Relaxed structures from a DFT study of interstitial H in amorphous In-Zn oxide (In:Zn = 1:5)

They can include metastable forms and reference structures, such as a clean host or a free molecule. Learned potentials proposed many of the starting structures, and made any amorphous part.

A periodic cell (HIn12O78Zn60, charge -1), relaxed in r2SCAN:
151
Lattice="12.2385 0 0 0 12.2385 0 0 0 12.2385" pbc="T T T"
Zn 8.828 8.2 -0.001
Zn 6.065 9.892 0.021
O 11.32 3.074 0.111
Zn 7.673 3.362 0.08
Zn 6.158 6.489 0.064
O 9.311 10.102 0.08
O 2.093 1.667 0.198
Zn 10.245 4.854 0.407
Zn 0.81 6.617 0.402
O 11.942 8.725 0.356
Zn 0.893 3.128 0.628
O 1.854 4.864 0.596
Zn 1.156 0.041 0.69
Zn 6.324 0.203 0.651
Zn 4.106 1.991 0.67
O 6.454 2.104 0.847
In 10.105 1.553 0.927
O 11.437 12.089 1.105
O 4.487 0.188 1.473
O 9.02 3.731 1.462
O 11.472 5.973 1.581
Zn 3.716 10.617 1.581
Zn 0.994 9.354 1.691
O 6.822 10.738 1.728
In 3.944 7.191 1.931
O 1.86 7.586 1.853
Zn 10.896 7.878 1.856
Zn 8.708 10.136 1.924
O 8.971 8.123 2
O 5.994 6.244 2.074
O 1.894 11.011 2.173
Zn 2.605 4.165 2.339
O 4.213 3.082 2.357
Zn 5.652 4.328 2.427
Zn 7.37 1.974 2.54
O 0.909 3.235 2.646
O 9.102 1.156 2.761
O 4.386 9.048 2.789
Zn 11.168 11.279 2.894
Zn 11.802 4.61 2.957
Zn 7.64 7.136 2.969
O 11.717 9.357 3.003
Zn 4.441 1.14 3.214
Zn 8.795 4.399 3.229
O 3.261 5.701 3.361
O 7.007 3.641 3.6
Zn 1.527 6.728 3.601
In 6.061 10.344 3.643
O 9.335 10.701 3.697
O 6.317 0.86 3.87
Zn 0.962 1.803 3.918
H 5.734 6.287 3.881
O 11.68 0.584 4.053
O 10.439 3.862 4.144
O 2.797 1.018 4.206
Zn 10.268 1.998 4.184
O 7.112 8.597 4.191
Zn 2.178 11.439 4.167
O 8.63 6.037 4.286
Zn 8.245 0.008 4.432
O 0.187 5.72 4.527
Zn 0.181 9.002 4.749
Zn 3.593 9.088 4.678
O 4.286 10.919 4.668
O 5.669 6.118 4.84
O 1.943 8.127 4.928
Zn 6.297 2.436 5.038
Zn 4.107 4.949 5.021
Zn 10.509 5.97 5.113
In 9.106 9.129 5.117
O 0.753 10.776 5.358
O 10.882 7.977 5.525
O 7.068 11.067 5.54
O 4.623 3.196 5.647
O 9.483 0.945 5.683
O 1.132 2.57 5.695
Zn 3.019 2.207 5.818
Zn 0.917 4.496 5.827
Zn 6.267 7.77 5.866
In 11.221 11.972 6.01
In 7.566 5.152 6.064
Zn 5.248 11.649 6.248
O 4.347 8.203 6.336
O 2.757 5.183 6.41
O 7.468 3.001 6.518
Zn 2.602 7.11 6.508
O 9.59 5.537 6.823
O 7.914 8.442 6.771
O 9.923 10.45 6.766
Zn 11.833 7.954 7.242
Zn 8.721 1.63 7.318
Zn 1.301 10.834 7.28
O 3.176 10.995 7.291
O 5.203 0.987 7.375
O 0.095 4.155 7.547
In 7.862 10.561 7.523
O 0.18 0.269 7.657
Zn 0.604 2.225 7.705
Zn 5.884 2.822 7.689
Zn 8.998 7.16 7.825
O 1.246 7.106 7.883
Zn 3.371 0.492 8.029
O 2.667 2.277 8.041
Zn 3.331 4.199 7.999
Zn 10.4 4.268 7.986
In 4.25 9.331 8.111
O 5.821 10.669 8.127
Zn 6.017 6.166 8.237
O 0.229 9.604 8.236
O 8.055 0.176 8.625
O 9.915 2.497 8.587
O 5.162 4.454 8.561
Zn 10.514 9.809 8.724
O 10.56 7.798 8.75
In 0.772 5.436 9.099
O 7.722 6.547 9.161
O 5.255 7.796 9.245
In 5.911 0.225 9.373
O 8.409 9.669 9.396
Zn 1.156 8.472 9.515
O 6.544 2.237 9.594
Zn 12.236 0.065 9.726
O 2.911 9.228 9.73
O 0.414 1.986 9.832
O 2.435 4.453 9.767
O 11.097 4.985 9.786
Zn 7.1 8.324 9.799
Zn 8.476 2.089 9.938
O 3.743 0.33 9.997
O 10.752 11.147 10.127
In 2.476 2.182 10.326
Zn 11.026 3.07 10.359
Zn 5.603 3.74 10.372
Zn 10.932 6.901 10.44
Zn 8.375 5.384 10.464
O 0.693 6.966 10.677
In 8.702 11.354 10.688
Zn 2.942 10.935 10.814
O 9.042 3.692 10.945
Zn 4.059 8.146 10.882
O 1.086 11.335 11.185
O 6.569 11.497 11.179
O 4.072 3.173 11.377
O 6.663 4.873 11.518
Zn 3.226 4.993 11.486
O 8.933 0.999 11.557
O 9.529 6.51 11.685
O 6.878 8.208 11.795
Zn 11.371 10.446 11.905
O 4.138 6.652 12.095
O 4.118 9.811 12.079

A periodic cell (HIn12O78Zn60, charge -1), relaxed in HSE06:
151
Lattice="12.2385 0 0 0 12.2385 0 0 0 12.2385" pbc="T T T"
Zn 8.805 8.195 0.002
Zn 6.073 9.892 0.019
O 11.312 3.054 0.116
Zn 7.682 3.369 0.086
Zn 6.138 6.48 0.067
O 9.284 10.103 0.082
O 2.083 1.668 0.184
Zn 10.243 4.852 0.411
Zn 0.811 6.605 0.408
O 11.928 8.732 0.351
Zn 6.307 0.197 0.645
Zn 0.884 3.123 0.638
O 1.853 4.853 0.596
Zn 1.156 0.03 0.672
Zn 4.087 1.991 0.668
O 6.476 2.089 0.84
In 10.104 1.536 0.905
O 11.437 12.086 1.102
O 4.482 0.189 1.474
O 9.014 3.753 1.463
O 11.475 5.968 1.582
Zn 3.723 10.609 1.585
Zn 0.985 9.343 1.689
O 6.8 10.727 1.746
Zn 10.89 7.877 1.845
In 3.93 7.184 1.927
O 1.858 7.582 1.853
Zn 8.685 10.114 1.933
O 8.962 8.108 1.992
O 5.976 6.252 2.07
O 1.898 11 2.162
O 4.218 3.081 2.344
Zn 2.609 4.159 2.336
Zn 5.65 4.336 2.433
Zn 7.377 1.972 2.537
O 0.914 3.234 2.65
O 9.119 1.16 2.731
O 4.384 9.024 2.792
Zn 11.165 11.286 2.897
Zn 11.805 4.607 2.97
Zn 7.64 7.126 2.989
O 11.712 9.358 2.997
Zn 4.454 1.142 3.212
Zn 8.799 4.383 3.245
O 3.258 5.697 3.352
O 7.008 3.637 3.581
Zn 1.537 6.728 3.614
In 6.056 10.312 3.651
O 9.331 10.697 3.698
H 5.674 6.329 3.845
O 6.332 0.876 3.885
Zn 0.972 1.814 3.935
O 11.691 0.583 4.064
O 10.444 3.846 4.14
O 2.806 1.013 4.211
Zn 10.267 1.982 4.17
O 7.132 8.602 4.196
Zn 2.169 11.445 4.15
O 8.627 6.023 4.298
Zn 8.237 0.003 4.435
O 0.18 5.724 4.533
Zn 0.172 9.011 4.742
Zn 3.602 9.069 4.687
O 4.295 10.902 4.66
O 5.647 6.153 4.799
O 1.935 8.131 4.933
Zn 6.305 2.469 5.034
Zn 4.119 4.971 5.037
Zn 10.501 5.986 5.118
In 9.102 9.154 5.136
O 0.745 10.783 5.351
O 10.871 8 5.53
O 7.066 11.051 5.537
O 4.623 3.207 5.637
O 9.485 0.938 5.674
O 1.149 2.586 5.7
Zn 3.031 2.207 5.816
Zn 0.924 4.508 5.842
Zn 6.276 7.759 5.862
In 11.22 11.978 6.01
In 7.577 5.173 6.096
Zn 5.256 11.648 6.239
O 2.765 5.196 6.42
O 4.347 8.206 6.354
O 7.475 3.019 6.519
Zn 2.591 7.12 6.519
O 9.601 5.547 6.834
O 7.919 8.462 6.776
O 9.917 10.471 6.764
Zn 8.729 1.637 7.307
Zn 11.82 7.956 7.256
Zn 1.297 10.837 7.266
O 3.174 10.992 7.301
O 5.211 0.985 7.369
In 7.856 10.566 7.527
O 0.171 0.27 7.646
O 0.109 4.159 7.56
Zn 0.622 2.226 7.709
Zn 5.899 2.821 7.693
Zn 8.994 7.169 7.833
O 1.232 7.098 7.888
Zn 3.399 0.483 8.047
O 2.677 2.266 8.046
Zn 3.331 4.192 8.005
Zn 10.417 4.272 7.99
In 4.258 9.34 8.112
O 5.82 10.675 8.129
Zn 6.019 6.153 8.248
O 0.231 9.605 8.232
O 8.052 0.173 8.612
O 9.912 2.503 8.58
O 5.161 4.441 8.569
Zn 10.515 9.823 8.719
O 10.552 7.814 8.76
In 0.774 5.439 9.107
O 7.724 6.544 9.167
O 5.253 7.803 9.235
In 5.927 0.223 9.367
O 8.397 9.682 9.391
Zn 1.166 8.471 9.508
O 6.551 2.224 9.592
Zn 12.235 0.059 9.724
O 2.922 9.224 9.721
O 0.425 1.98 9.833
O 2.425 4.452 9.763
O 11.112 4.987 9.79
Zn 7.098 8.319 9.789
Zn 8.484 2.088 9.934
O 3.762 0.334 10.004
O 10.746 11.144 10.133
In 2.476 2.176 10.322
Zn 11.03 3.073 10.36
Zn 5.605 3.718 10.376
Zn 10.941 6.903 10.438
Zn 8.37 5.394 10.491
O 0.699 6.965 10.678
In 8.7 11.346 10.687
Zn 2.952 10.931 10.804
O 9.043 3.69 10.94
Zn 4.073 8.15 10.879
O 1.098 11.336 11.17
O 6.574 11.498 11.174
O 4.06 3.166 11.365
O 8.956 0.985 11.536
O 6.655 4.868 11.519
Zn 3.213 4.985 11.483
O 9.538 6.518 11.684
O 6.863 8.199 11.783
Zn 11.344 10.452 11.916
O 4.124 6.654 12.099
O 4.125 9.813 12.078
